Relaxed point defects in Ba2ErBiO6 (C2/m)

Each is one defect in a periodic cell, named by the atoms that it adds and removes. Nearby atoms may have rearranged, and its site needn't be the most stable one. Unless it was free, the lattice is the bulk crystal's, which may come from another functional.

Ti in place of one Bi atom (Ba12Bi5Er6O36Ti, charge -1), loosely relaxed in r2SCAN:
60
Lattice="10.4661 0 0.0008 5.2331 -9.0648 0.0004 -3.4364 0 -9.8983" pbc="T T T"
Er 12.251 -9.043 -9.873
Er 7.042 -6.043 -9.879
Er 1.784 -3.042 -9.874
O 3.71 -9.027 -8.838
O 3.71 -3.067 -8.838
O 8.95 -6.043 -8.698
Ba 8.819 -8.96 -8.614
Ba 3.42 -6.043 -8.611
Ba 8.819 -3.123 -8.609
O 6.3 -7.594 -8.525
O 11.411 -7.463 -8.525
O 0.942 -4.617 -8.526
O 6.309 -4.485 -8.525
O 1.041 -1.493 -8.516
O 6.262 -1.52 -8.516
Bi 5.273 -9.06 -7.423
Ti 10.507 -6.043 -7.42
Bi 5.274 -3.024 -7.423
O 4.236 -7.598 -6.32
O 9.605 -7.467 -6.319
O 9.601 -4.62 -6.317
O 4.244 -4.49 -6.32
O -0.949 -1.498 -6.328
O 4.273 -1.526 -6.329
Ba 12.192 -8.964 -6.23
O 1.596 -6.04 -6.15
Ba 7.131 -6.042 -6.241
Ba 1.724 -3.124 -6.229
O 6.835 -9.015 -6.005
O 6.835 -3.058 -6.004
Er 8.762 -9.043 -4.971
Er 3.504 -6.042 -4.964
Er 8.762 -3.041 -4.971
O 5.462 -6.047 -3.926
O 10.675 -3.028 -3.895
O 5.442 0 -3.897
Ba 10.511 -6.041 -3.829
Ba 5.244 -9.055 -3.704
Ba 5.242 -3.028 -3.705
O 13.212 -7.578 -3.593
O 8.027 -7.521 -3.568
O 8.016 -4.558 -3.568
O 2.752 -4.5 -3.594
O 2.786 -1.522 -3.558
O 8.026 -1.492 -3.56
Bi 6.991 -6.043 -2.472
Bi 1.758 -3.011 -2.473
Bi 6.992 -0.007 -2.474
O 11.229 -7.583 -1.353
O 5.965 -7.527 -1.378
O 5.956 -4.562 -1.379
O 11.236 -4.505 -1.352
O 0.722 -1.528 -1.386
O 5.963 -1.496 -1.388
Ba 8.736 -9.054 -1.238
Ba 8.737 -3.028 -1.238
Ba 3.475 -6.045 -1.118
O 13.773 -9.056 -1.049
O 8.522 -6.037 -1.023
O 3.306 -3.02 -1.048

Ti in place of one Bi atom (Ba12Bi5Er6O36Ti, charge +1), loosely relaxed in r2SCAN:
60
Lattice="10.4661 0 0.0008 5.2331 -9.0648 0.0004 -3.4364 0 -9.8983" pbc="T T T"
Er 7.081 -6.041 -9.862
O 3.674 -3.032 -8.778
O -1.56 -0.001 -8.78
Ba 8.766 -9.006 -8.729
Ba 3.566 -6.043 -8.669
O 9.019 -6.046 -8.732
Ba 8.764 -3.073 -8.733
O 6.293 -1.563 -8.591
O 1.068 -1.452 -8.589
O 6.228 -7.578 -8.546
O 11.368 -7.54 -8.489
O 0.894 -4.539 -8.486
O 6.236 -4.502 -8.545
Ti 10.671 -6.042 -7.633
Bi 5.289 -2.981 -7.429
Bi 0.054 -0.038 -7.43
O -0.852 -1.662 -6.38
O 4.375 -1.362 -6.379
O 4.3 -7.643 -6.262
O 1.631 -6.04 -6.256
O 4.305 -4.443 -6.261
Ba 6.857 -6.044 -6.211
Ba 1.839 -3.011 -6.233
Ba 7.068 0 -6.233
O 6.898 -9.02 -6.065
O 9.449 -6.822 -6.075
O 9.447 -5.314 -6.07
O 6.901 -3.059 -6.066
Er 3.448 -6.042 -4.994
Er 8.724 -9.051 -4.892
Er 8.722 -3.024 -4.887
O 10.674 -9.003 -3.928
O 10.675 -3.095 -3.933
O 5.386 -6.045 -3.839
Ba 5.248 -9.009 -3.693
Ba 5.247 -3.072 -3.692
O 2.786 -1.557 -3.661
O 8.028 -1.455 -3.658
O 13.189 -7.564 -3.608
Ba 10.532 -6.045 -3.647
O 2.73 -4.514 -3.61
O 7.942 -7.568 -3.533
O 7.938 -4.511 -3.534
Bi 1.758 -3.015 -2.503
Bi 6.991 -0.002 -2.502
Bi 6.989 -6.04 -2.449
O 0.774 -1.516 -1.414
O 6.017 -1.507 -1.413
O 11.261 -7.612 -1.312
O 5.986 -7.498 -1.306
Ba 3.481 -6.043 -1.266
O 5.978 -4.588 -1.305
O 11.268 -4.475 -1.314
Ba 8.733 -9.042 -1.206
Ba 8.733 -3.041 -1.205
O 8.587 -6.037 -1.077
O 3.343 -2.997 -1.122
O 8.576 -0.012 -1.12
Er 5.232 -9.061 -0.009
Er 5.233 -3.021 -0.008

Ti in place of one Bi atom (Ba12Bi5Er6O36Ti, charge +3), loosely relaxed in r2SCAN:
60
Lattice="10.4661 0 0.0008 5.2331 -9.0648 0.0004 -3.4364 0 -9.8983" pbc="T T T"
Er 7.077 -6.04 -9.847
Ba 3.601 -6.04 -8.696
O 3.627 -3.026 -8.718
Ba 8.753 -2.999 -8.743
O -1.609 -0.02 -8.717
Ba 3.52 -0.02 -8.735
O 6.161 -7.567 -8.582
O 8.983 -6.051 -8.639
O 6.175 -4.514 -8.572
O 6.231 -1.568 -8.64
O 1.012 -1.452 -8.627
O 11.332 -7.537 -8.522
O 0.851 -4.548 -8.525
Ti 10.695 -6.045 -7.659
Bi 5.287 -2.982 -7.427
Bi 0.055 -0.036 -7.429
O 1.649 -6.038 -6.319
O -0.801 -1.643 -6.329
O 4.423 -1.375 -6.338
O 4.325 -7.645 -6.233
Ba 6.825 -6.044 -6.191
O 4.337 -4.437 -6.222
Ba 1.845 -2.967 -6.21
Ba 7.07 -0.045 -6.205
O 6.954 -8.994 -6.143
O 9.509 -6.797 -6.068
O 9.501 -5.347 -6.062
O 6.959 -3.069 -6.146
Er 3.455 -6.041 -4.99
Er 8.723 -9.06 -4.891
Er 8.72 -3.013 -4.882
O 10.625 -8.988 -3.858
O 10.629 -3.124 -3.868
O 5.332 -6.051 -3.781
Ba 5.242 -9.033 -3.696
Ba 5.241 -3.051 -3.696
O 2.721 -1.566 -3.711
O 7.973 -1.446 -3.696
O 7.894 -7.555 -3.583
O 13.126 -7.553 -3.644
O 2.678 -4.525 -3.638
O 7.879 -4.523 -3.59
Ba 10.519 -6.043 -3.538
Bi 12.227 -9.064 -2.5
Bi 6.986 -6.04 -2.458
Bi 1.758 -3.019 -2.503
O 0.824 -1.521 -1.382
O 6.077 -1.503 -1.369
O 11.323 -7.605 -1.261
O 6.061 -7.495 -1.263
Ba 3.503 -6.039 -1.301
O 6.044 -4.59 -1.269
O 11.337 -4.483 -1.258
O 13.854 -9.057 -1.18
Ba 8.73 -9.05 -1.203
O 8.662 -6.03 -1.169
O 3.391 -2.997 -1.187
Ba 8.731 -3.03 -1.206
Er 5.231 -3.02 -0.015
Er -0.001 0.001 -0.02

Ti in place of one Bi atom (Ba12Bi5Er6O36Ti, atomic moments summing to 0.8 μB), loosely relaxed in r2SCAN:
60
Lattice="10.4661 0 0.0008 5.2331 -9.0648 0.0004 -3.4364 0 -9.8983" pbc="T T T"
Er 12.248 -9.049 -9.888
Er 7.014 -6.039 -9.894
Er 1.781 -3.035 -9.888
O 3.691 -9.028 -8.824
O 3.687 -3.072 -8.822
O 8.949 -6.041 -8.664
Ba 8.805 -9.033 -8.63
Ba 3.448 -6.043 -8.628
Ba 8.803 -3.052 -8.626
O 6.289 -7.587 -8.533
O 11.388 -7.452 -8.529
O 0.914 -4.627 -8.533
O 6.301 -4.487 -8.532
O 1.027 -1.491 -8.526
O 6.241 -1.517 -8.528
Bi 5.268 -9.057 -7.424
Ti 10.522 -6.052 -7.413
Bi 5.268 -3.025 -7.426
O 4.233 -7.595 -6.319
O 9.61 -7.458 -6.329
O 9.602 -4.63 -6.326
O 4.248 -4.493 -6.318
O -0.945 -1.497 -6.323
O 4.275 -1.528 -6.324
Ba 12.207 -9.027 -6.216
O 1.585 -6.032 -6.176
Ba 7.098 -6.042 -6.222
Ba 1.74 -3.057 -6.218
O 6.847 -9.013 -6.026
O 6.847 -3.049 -6.027
Er 8.757 -9.046 -4.963
Er 3.524 -6.04 -4.955
Er 8.757 -3.034 -4.961
O 10.662 -9.057 -3.888
O 5.448 -6.049 -3.914
O 10.662 -3.041 -3.89
Ba 10.503 -6.043 -3.785
Ba 5.243 -9.051 -3.709
Ba 5.241 -3.029 -3.708
O 13.184 -7.571 -3.615
O 8.017 -7.517 -3.578
O 8.002 -4.555 -3.577
O 2.732 -4.502 -3.614
O 2.767 -1.527 -3.574
O 8.013 -1.48 -3.575
Bi 6.987 -6.042 -2.477
Bi 1.755 -3.016 -2.477
Bi 6.988 0.001 -2.477
O 5.973 -7.525 -1.371
O 5.96 -4.565 -1.374
O 0.727 -1.534 -1.383
O 5.976 -1.49 -1.38
O 11.247 -7.578 -1.333
O 11.258 -4.51 -1.336
Ba 8.733 -9.053 -1.243
Ba 3.479 -6.044 -1.164
Ba 8.731 -3.027 -1.239
O 13.78 -9.044 -1.064
O 3.312 -3.02 -1.063
O 8.528 -6.033 -1.039

Ti in place of one Bi atom (Ba12Bi5Er6O36Ti, charge +2, atomic moments summing to 0.8 μB), loosely relaxed in r2SCAN:
60
Lattice="10.4661 0 0.0008 5.2331 -9.0648 0.0004 -3.4364 0 -9.8983" pbc="T T T"
Er 7.065 -6.041 -9.857
O 3.658 -3.023 -8.761
O -1.574 -0.015 -8.764
Ba 3.597 -6.042 -8.692
O 9.015 -6.05 -8.68
Ba 8.75 -3.004 -8.747
Ba 3.518 -0.014 -8.744
O 6.208 -7.57 -8.551
O 6.267 -1.558 -8.603
O 1.047 -1.456 -8.6
O 11.375 -7.532 -8.502
O 0.893 -4.545 -8.499
O 6.22 -4.508 -8.549
Ti 10.698 -6.043 -7.666
Bi 5.287 -2.984 -7.428
Bi 0.053 -0.035 -7.429
O -0.838 -1.651 -6.36
O 4.386 -1.372 -6.361
O 4.3 -7.638 -6.258
O 1.609 -6.04 -6.263
O 4.308 -4.448 -6.255
Ba 6.808 -6.044 -6.186
Ba 1.848 -2.965 -6.213
Ba 7.078 -0.049 -6.212
O 6.919 -9.009 -6.092
O 9.484 -6.795 -6.095
O 9.478 -5.344 -6.087
O 6.921 -3.063 -6.092
Er 3.46 -6.041 -4.983
Er 8.716 -3.003 -4.873
Er 3.485 -0.008 -4.878
O 10.654 -8.994 -3.903
O 10.656 -3.11 -3.909
O 5.362 -6.048 -3.819
Ba 5.247 -9.012 -3.691
Ba 5.245 -3.069 -3.691
O 2.758 -1.566 -3.671
O 8.007 -1.443 -3.667
O 13.157 -7.553 -3.623
O 7.937 -7.549 -3.569
Ba 10.513 -6.044 -3.557
O 2.705 -4.522 -3.623
O 7.924 -4.523 -3.567
Bi 12.223 -9.06 -2.499
Bi 6.99 -6.041 -2.457
Bi 1.755 -3.023 -2.501
O 0.788 -1.529 -1.395
O 6.038 -1.498 -1.392
O 11.286 -7.604 -1.288
O 6.019 -7.506 -1.303
Ba 3.501 -6.042 -1.302
O 6.004 -4.586 -1.301
O 11.298 -4.486 -1.288
Ba 8.73 -9.038 -1.211
Ba 8.731 -3.044 -1.209
O 13.825 -9.063 -1.141
O 8.617 -6.034 -1.115
O 3.359 -3.001 -1.143
Er 5.234 -9.063 -0.021
Er 5.233 -3.02 -0.019

Rh in place of one Bi atom (Ba12Bi5Er6O36Rh, charge -2), loosely relaxed in r2SCAN:
60
Lattice="10.4661 0 0.0008 5.2331 -9.0648 0.0004 -3.4364 0 -9.8983" pbc="T T T"
Er 12.258 -9.058 -9.878
Er 7.019 -6.041 -9.89
Er 1.791 -3.027 -9.88
O 3.718 -3.073 -8.85
O 3.717 -9.018 -8.848
O 8.868 -6.042 -8.726
Ba 8.856 -8.9 -8.578
O 11.417 -7.516 -8.593
Ba 3.351 -6.041 -8.571
O 0.952 -4.566 -8.591
Ba 8.859 -3.185 -8.585
O 6.298 -7.599 -8.525
O 6.306 -4.478 -8.526
O 1.044 -1.482 -8.521
O 6.269 -1.53 -8.517
Bi 5.274 -9.062 -7.422
Rh 10.506 -6.041 -7.422
Bi 5.272 -3.022 -7.423
Ba 12.153 -8.897 -6.26
O 4.239 -7.607 -6.318
O 9.594 -7.518 -6.254
Ba 7.195 -6.045 -6.271
O 9.593 -4.567 -6.25
O 4.246 -4.484 -6.32
Ba 1.689 -3.185 -6.268
O -0.955 -1.49 -6.328
O 4.271 -1.536 -6.324
O 1.676 -6.041 -6.116
O 6.828 -9.01 -5.994
O 6.83 -3.069 -5.997
Er 8.755 -9.056 -4.965
Er 3.526 -6.043 -4.955
Er 8.754 -3.026 -4.963
O 5.497 -6.047 -3.952
Ba 10.509 -6.042 -3.903
O 10.688 -3.009 -3.903
O 5.453 -0.017 -3.902
Ba 5.242 -9.055 -3.712
Ba 5.244 -3.03 -3.715
O 13.23 -7.582 -3.584
O 2.769 -4.496 -3.588
O 8.04 -7.532 -3.542
O 8.031 -4.549 -3.542
O 2.799 -1.524 -3.538
O 8.039 -1.49 -3.538
Bi 6.992 -6.042 -2.474
Bi 1.757 -3.017 -2.472
Bi 6.992 -0.001 -2.473
O 11.214 -7.588 -1.358
O 5.951 -7.535 -1.402
O 5.942 -4.555 -1.403
O 11.217 -4.501 -1.361
O 0.71 -1.527 -1.408
O 5.952 -1.497 -1.41
Ba 8.74 -9.054 -1.232
Ba 8.741 -3.029 -1.234
Ba 3.469 -6.042 -1.041
O 8.484 -6.038 -0.993
O 3.296 -3.002 -1.045
O 8.528 -0.01 -1.043

Rh in place of one Bi atom (Ba12Bi5Er6O36Rh, atomic moments summing to 1.9 μB), loosely relaxed in r2SCAN:
60
Lattice="10.4661 0 0.0008 5.2331 -9.0648 0.0004 -3.4364 0 -9.8983" pbc="T T T"
Er 12.259 -9.058 -9.886
Er 7.021 -6.041 -9.888
Er 1.79 -3.025 -9.889
O 3.701 -9.026 -8.827
O 3.695 -3.072 -8.826
O 8.973 -6.031 -8.664
Ba 8.815 -9.003 -8.621
Ba 3.447 -6.049 -8.626
Ba 8.806 -3.076 -8.612
O 6.305 -7.587 -8.524
O 11.393 -7.462 -8.534
O 0.909 -4.63 -8.538
O 6.304 -4.49 -8.526
O 1.032 -1.493 -8.524
O 6.254 -1.523 -8.525
Bi 5.275 -9.058 -7.422
Rh 10.506 -6.042 -7.421
Bi 5.269 -3.026 -7.422
O 4.241 -7.595 -6.318
O 9.635 -7.453 -6.306
O 9.617 -4.622 -6.309
O 4.24 -4.496 -6.319
O -0.942 -1.498 -6.322
O 4.282 -1.525 -6.32
Ba 12.207 -9.005 -6.233
O 1.572 -6.051 -6.177
Ba 7.098 -6.037 -6.214
Ba 1.73 -3.081 -6.225
O 6.851 -9.012 -6.019
O 6.845 -3.059 -6.019
Er 8.754 -9.059 -4.954
Er 3.525 -6.045 -4.957
Er 8.752 -3.024 -4.956
O 10.669 -9.057 -3.889
O 5.445 -6.047 -3.913
O 10.667 -3.031 -3.884
Ba 10.5 -6.035 -3.782
Ba 5.245 -9.058 -3.715
Ba 5.248 -3.028 -3.714
O 13.195 -7.573 -3.609
O 8.018 -7.52 -3.573
O 8.009 -4.559 -3.572
O 2.735 -4.506 -3.609
O 2.78 -1.527 -3.567
O 8.016 -1.487 -3.571
Bi 6.992 -6.041 -2.473
Bi 1.756 -3.017 -2.473
Bi 6.991 -0.001 -2.474
O 5.974 -7.525 -1.374
O 5.963 -4.566 -1.372
O 0.733 -1.53 -1.376
O 5.971 -1.494 -1.38
O 11.248 -7.577 -1.337
O 11.254 -4.51 -1.335
Ba 8.741 -9.055 -1.232
Ba 3.48 -6.052 -1.161
Ba 8.738 -3.029 -1.236
O 13.783 -9.053 -1.063
O 3.313 -3.028 -1.058
O 8.536 -6.039 -1.03

Rh in place of one Bi atom (Ba12Bi5Er6O36Rh, charge +2, atomic moments summing to 3.5 μB), loosely relaxed in r2SCAN:
60
Lattice="10.4661 0 0.0008 5.2331 -9.0648 0.0004 -3.4364 0 -9.8983" pbc="T T T"
Er 7.012 -6.043 -9.893
O 3.669 -9.029 -8.791
O 3.666 -3.071 -8.786
Ba 3.523 -6.046 -8.653
Ba 3.539 -0.017 -8.659
O 8.979 -6.047 -8.627
Ba 8.765 -3.001 -8.645
O 6.273 -7.588 -8.541
O 11.36 -7.412 -8.5
O 0.891 -4.667 -8.504
O 6.28 -4.493 -8.54
O 1.004 -1.51 -8.536
O 6.225 -1.503 -8.542
Rh 10.506 -6.042 -7.42
Bi 5.276 -3.015 -7.423
Bi 0.037 -0.004 -7.421
O 4.263 -7.591 -6.305
O 9.657 -7.417 -6.337
O 9.653 -4.673 -6.34
O 4.271 -4.496 -6.303
O -0.913 -1.516 -6.303
O 4.309 -1.509 -6.308
O 1.566 -6.037 -6.215
Ba 7.022 -6.038 -6.193
Ba 1.774 -3.001 -6.184
Ba 7.014 -0.019 -6.197
O 6.879 -9.012 -6.058
O 6.877 -3.056 -6.053
Er 3.534 -6.042 -4.951
Er 8.747 -3.015 -4.934
Er 3.514 -0.004 -4.934
O 10.651 -9.043 -3.868
O 5.41 -6.049 -3.875
O 10.648 -3.056 -3.864
Ba 5.251 -9.058 -3.715
Ba 10.502 -6.041 -3.705
Ba 5.248 -3.032 -3.711
O 13.162 -7.569 -3.636
O 7.992 -7.51 -3.603
O 7.983 -4.569 -3.606
O 2.706 -4.512 -3.63
O 2.751 -1.537 -3.596
O 7.993 -1.477 -3.594
Bi 12.224 -9.06 -2.472
Bi 6.991 -6.042 -2.473
Bi 1.758 -3.024 -2.475
O 0.756 -1.541 -1.353
O 5.999 -1.482 -1.351
O 11.277 -7.572 -1.317
O 6 -7.516 -1.342
O 5.99 -4.574 -1.344
O 11.286 -4.515 -1.31
Ba 8.734 -9.051 -1.236
Ba 3.482 -6.044 -1.241
Ba 8.729 -3.027 -1.233
O 13.801 -9.029 -1.082
O 8.573 -6.036 -1.072
O 3.332 -3.04 -1.079
Er 5.236 -3.016 -0.012
Er 0.003 -0.004 -0.012

Rh in place of one Bi atom (Ba12Bi5Er6O36Rh, charge +4), relaxed in r2SCAN:
60
Lattice="10.4661 0 0.0008 5.2331 -9.0648 0.0004 -3.4364 0 -9.8983" pbc="T T T"
O 3.652 -9.041 -8.777
O 3.652 -3.067 -8.777
Ba 3.561 -6.043 -8.679
Ba 8.756 -2.985 -8.69
Ba 3.522 -0.038 -8.688
O 6.248 -7.589 -8.579
O 9.007 -6.05 -8.619
O 6.258 -4.493 -8.573
O 0.991 -1.521 -8.557
O 6.213 -1.5 -8.564
O 11.353 -7.395 -8.493
O 0.881 -4.697 -8.505
Rh 10.507 -6.043 -7.436
Bi 5.273 -3.016 -7.436
Bi 0.044 -0.006 -7.438
O 9.669 -7.386 -6.361
O 9.664 -4.692 -6.375
O 4.293 -7.593 -6.299
O 1.544 -6.034 -6.253
O 4.305 -4.499 -6.294
O -0.895 -1.521 -6.309
O 4.327 -1.502 -6.314
Ba 6.981 -6.047 -6.194
Ba 1.794 -2.983 -6.182
Ba 7.024 -0.036 -6.182
O 6.895 -9.018 -6.094
O 6.895 -3.047 -6.095
Er 3.531 -6.045 -4.969
Er 8.749 -3.014 -4.943
Er 3.516 -0.005 -4.946
O 10.627 -9.036 -3.846
O 5.38 -6.054 -3.846
O 10.628 -3.07 -3.848
Ba 5.253 -9.062 -3.725
Ba 10.507 -6.045 -3.689
Ba 5.253 -3.026 -3.724
O 13.148 -7.562 -3.648
O 7.965 -7.516 -3.633
O 7.954 -4.571 -3.643
O 2.692 -4.523 -3.644
O 2.723 -1.553 -3.646
O 7.967 -1.466 -3.639
Bi 12.226 -9.057 -2.487
Bi 6.992 -6.043 -2.487
Bi 1.759 -3.029 -2.488
O 11.296 -7.563 -1.33
O 6.032 -7.516 -1.329
Ba 3.479 -6.044 -1.286
O 6.02 -4.572 -1.338
O 11.305 -4.525 -1.326
O 0.784 -1.557 -1.334
O 6.029 -1.466 -1.327
Ba 8.731 -9.06 -1.248
Ba 8.73 -3.027 -1.249
O 13.823 -9.019 -1.126
O 8.604 -6.034 -1.127
O 3.358 -3.051 -1.128
Er 10.451 -6.042 -0.008
Er 5.235 -3.016 -0.032
Er 0.002 -0.008 -0.033

Rh in place of one Bi atom (Ba12Bi5Er6O36Rh, charge -4), loosely relaxed in r2SCAN:
60
Lattice="10.4661 0 0.0008 5.2331 -9.0648 0.0004 -3.4364 0 -9.8983" pbc="T T T"
Er 1.816 -9.062 -9.864
Er 6.994 -6.019 -9.896
Er 1.785 -3.059 -9.882
O 3.784 -9.007 -8.892
O 3.767 -3.052 -8.919
O 8.894 -6.031 -8.779
Ba 8.848 -8.902 -8.6
O 11.487 -7.519 -8.563
Ba 3.349 -6.05 -8.573
Ba 8.85 -3.187 -8.574
O 6.333 -7.58 -8.487
O 0.997 -4.591 -8.544
O 6.332 -4.461 -8.485
O 1.062 -1.508 -8.501
O 6.402 -1.542 -8.429
Rh 10.511 -6.052 -7.427
Bi 5.279 -3.002 -7.429
Bi 0.044 -0.002 -7.427
O 4.233 -7.585 -6.352
O 4.219 -4.466 -6.386
O -0.985 -1.511 -6.367
O 4.169 -1.546 -6.412
Ba 12.181 -8.899 -6.26
O 9.516 -7.522 -6.307
Ba 7.207 -6.041 -6.278
O 9.574 -4.592 -6.303
Ba 1.708 -3.189 -6.28
O 1.661 -6.049 -6.073
O 6.771 -9.034 -5.96
O 6.791 -3.073 -5.94
Er 8.743 -9.061 -4.992
Er 3.563 -6.021 -4.961
Er 8.773 -3.06 -4.976
O 5.427 -0.075 -4.135
O 5.586 -5.993 -4.037
O 10.767 -3.082 -3.98
Ba 10.531 -6.089 -3.865
Ba 5.249 -2.988 -3.686
Ba -0.043 0.001 -3.701
O 13.432 -7.46 -3.562
O 2.832 -4.47 -3.581
O 8.073 -7.544 -3.515
O 8.101 -4.593 -3.523
O 8.244 -1.612 -3.547
O 2.821 -1.529 -3.52
Bi 6.998 -6.049 -2.48
Bi 1.766 -3.029 -2.479
Bi 6.994 -0.017 -2.477
O 5.918 -7.547 -1.45
O 11.039 -7.473 -1.37
O 5.897 -4.594 -1.43
O 11.155 -4.482 -1.401
O 5.731 -1.615 -1.426
O 0.722 -1.534 -1.424
Ba 8.799 -9.06 -1.255
Ba 8.746 -2.988 -1.277
Ba 3.463 -6.081 -1.089
O 3.225 -3.118 -0.976
O 8.406 -6.01 -0.919
O 8.575 -0.123 -0.831

Rh in place of one Bi atom (Ba12Bi5Er6O36Rh, charge -3, atomic moments summing to 1 μB), loosely relaxed in r2SCAN:
60
Lattice="10.4661 0 0.0008 5.2331 -9.0648 0.0004 -3.4364 0 -9.8983" pbc="T T T"
Er 1.801 -9.055 -9.869
Er 6.998 -6.023 -9.89
Er 1.781 -3.04 -9.88
O 3.75 -9.022 -8.876
O 3.737 -3.065 -8.883
O 8.874 -6.031 -8.762
Ba 8.84 -8.9 -8.596
O 11.462 -7.518 -8.572
Ba 3.35 -6.048 -8.578
O 0.974 -4.566 -8.564
Ba 8.844 -3.169 -8.575
O 6.303 -7.578 -8.502
O 6.314 -4.462 -8.502
O 1.059 -1.486 -8.509
O 6.32 -1.531 -8.478
Bi 5.269 -9.06 -7.424
Rh 10.501 -6.042 -7.424
Bi 5.269 -3.006 -7.425
O 4.233 -4.472 -6.353
O 4.209 -1.54 -6.367
Ba 12.166 -8.902 -6.261
O 4.225 -7.589 -6.339
O 9.542 -7.524 -6.283
Ba 7.188 -6.043 -6.271
O 9.563 -4.572 -6.28
Ba 1.693 -3.17 -6.268
O -0.975 -1.497 -6.347
O 1.662 -6.032 -6.086
O 6.788 -9.017 -5.974
O 6.801 -3.059 -5.967
Er 8.737 -9.055 -4.979
Er 3.539 -6.024 -4.959
Er 8.757 -3.038 -4.971
O 5.536 -6.024 -3.996
O 5.426 -0.041 -4.024
Ba 10.509 -6.061 -3.884
O 10.722 -3.039 -3.943
Ba 5.208 -9.054 -3.71
Ba 5.246 -3 -3.696
O 13.313 -7.511 -3.592
O 2.803 -4.474 -3.579
O 8.054 -7.532 -3.526
O 8.053 -4.563 -3.531
O 8.137 -1.552 -3.549
O 2.798 -1.519 -3.528
Bi 6.987 -6.044 -2.475
Bi 1.755 -3.016 -2.477
Bi 6.986 -0.005 -2.474
O 5.934 -7.542 -1.428
O 5.907 -4.575 -1.417
O 11.182 -4.485 -1.379
O 5.849 -1.566 -1.41
O 0.7 -1.53 -1.417
O 11.12 -7.524 -1.347
Ba 8.725 -3 -1.256
Ba 8.769 -9.056 -1.242
Ba 3.463 -6.067 -1.067
O 8.44 -6.015 -0.955
O 3.252 -3.032 -1.006
O 8.552 -0.037 -0.932

Rh in place of one Bi atom (Ba12Bi5Er6O36Rh, charge -1, atomic moments summing to 1 μB), loosely relaxed in r2SCAN:
60
Lattice="10.4661 0 0.0008 5.2331 -9.0648 0.0004 -3.4364 0 -9.8983" pbc="T T T"
Er 12.249 -9.053 -9.878
Er 7.025 -6.042 -9.887
Er 1.785 -3.029 -9.88
O 3.703 -9.028 -8.838
O 3.704 -3.063 -8.839
O 8.932 -6.043 -8.69
Ba 8.827 -8.959 -8.597
O 11.407 -7.505 -8.554
Ba 3.392 -6.038 -8.603
Ba 8.827 -3.122 -8.591
O 6.288 -7.588 -8.532
O 0.938 -4.569 -8.549
O 6.299 -4.487 -8.536
O 1.034 -1.477 -8.528
O 6.253 -1.533 -8.526
Bi 5.27 -9.051 -7.424
Rh 10.503 -6.04 -7.424
Bi 5.269 -3.032 -7.425
O 4.237 -7.594 -6.318
O 9.6 -7.51 -6.3
Ba 7.148 -6.04 -6.256
O 9.599 -4.577 -6.292
O 4.248 -4.495 -6.317
O -0.949 -1.484 -6.324
O 4.271 -1.542 -6.322
Ba 12.173 -8.96 -6.25
O 1.609 -6.038 -6.162
Ba 1.709 -3.122 -6.249
O 6.833 -9.016 -6.008
O 6.833 -3.055 -6.01
Er 8.755 -9.053 -4.971
Er 3.511 -6.042 -4.961
Er 8.753 -3.027 -4.971
O 5.461 -6.047 -3.934
O 10.668 -3.018 -3.892
O 5.436 -0.009 -3.894
Ba 10.505 -6.041 -3.848
Ba 5.235 -9.057 -3.71
Ba 5.237 -3.023 -3.709
O 13.204 -7.577 -3.603
O 8.023 -7.519 -3.567
O 8.011 -4.555 -3.566
O 2.748 -4.496 -3.607
O 2.773 -1.518 -3.563
O 8.019 -1.49 -3.565
Bi 6.986 -6.04 -2.474
Bi 1.755 -3.016 -2.477
Bi 6.987 -0.002 -2.477
O 5.965 -7.531 -1.387
O 5.95 -4.561 -1.387
O 0.723 -1.53 -1.384
O 5.967 -1.495 -1.387
O 11.229 -7.585 -1.344
O 11.237 -4.504 -1.347
Ba 8.74 -9.055 -1.24
Ba 8.732 -3.028 -1.241
Ba 3.479 -6.044 -1.102
O 3.304 -3.008 -1.056
O 8.538 0.001 -1.058
O 8.515 -6.036 -1.02

Rh in place of one Bi atom (Ba12Bi5Er6O36Rh, charge +1, atomic moments summing to 2.7 μB), loosely relaxed in r2SCAN:
60
Lattice="10.4661 0 0.0008 5.2331 -9.0648 0.0004 -3.4364 0 -9.8983" pbc="T T T"
Er 7.008 -6.042 -9.893
O 3.687 -9.029 -8.815
O 3.688 -3.065 -8.816
Ba 8.781 -9.04 -8.648
Ba 3.496 -6.043 -8.644
O 8.992 -6.043 -8.639
Ba 8.781 -3.043 -8.647
O 6.295 -7.587 -8.525
O 11.375 -7.423 -8.504
O 0.908 -4.658 -8.504
O 6.302 -4.491 -8.527
O 1.022 -1.51 -8.524
O 6.245 -1.503 -8.524
Bi 5.273 -9.064 -7.422
Rh 10.506 -6.042 -7.421
Bi 5.273 -3.02 -7.422
O 4.243 -7.593 -6.318
O 9.638 -7.426 -6.34
O 9.636 -4.66 -6.339
O 4.25 -4.497 -6.319
O -0.932 -1.516 -6.321
O 4.291 -1.51 -6.32
Ba 12.23 -9.04 -6.196
O 1.554 -6.04 -6.204
Ba 7.05 -6.042 -6.2
Ba 1.765 -3.044 -6.196
O 6.858 -9.019 -6.028
O 6.859 -3.056 -6.029
Er 3.538 -6.043 -4.951
Er 8.749 -3.018 -4.938
Er 3.516 -0.001 -4.939
O 10.662 -9.05 -3.881
O 5.434 -6.047 -3.903
O 10.662 -3.043 -3.881
Ba 5.248 -9.05 -3.705
Ba 10.503 -6.042 -3.732
Ba 5.25 -3.035 -3.706
O 13.184 -7.565 -3.615
O 8.013 -7.511 -3.588
O 8.004 -4.569 -3.589
O 2.726 -4.512 -3.617
O 2.769 -1.533 -3.579
O 8.009 -1.481 -3.581
Bi 12.225 -9.059 -2.473
Bi 6.992 -6.042 -2.473
Bi 1.758 -3.024 -2.472
O 5.978 -7.515 -1.358
O 5.969 -4.574 -1.358
O 0.74 -1.537 -1.365
O 5.981 -1.487 -1.367
O 11.257 -7.572 -1.329
O 11.264 -4.518 -1.33
Ba 8.733 -9.048 -1.24
Ba 3.478 -6.044 -1.213
Ba 8.734 -3.035 -1.242
O 13.786 -9.041 -1.065
O 3.321 -3.034 -1.065
O 8.548 -6.037 -1.043
Er 5.233 -3.019 -0.007
Er 0 -0.001 -0.008
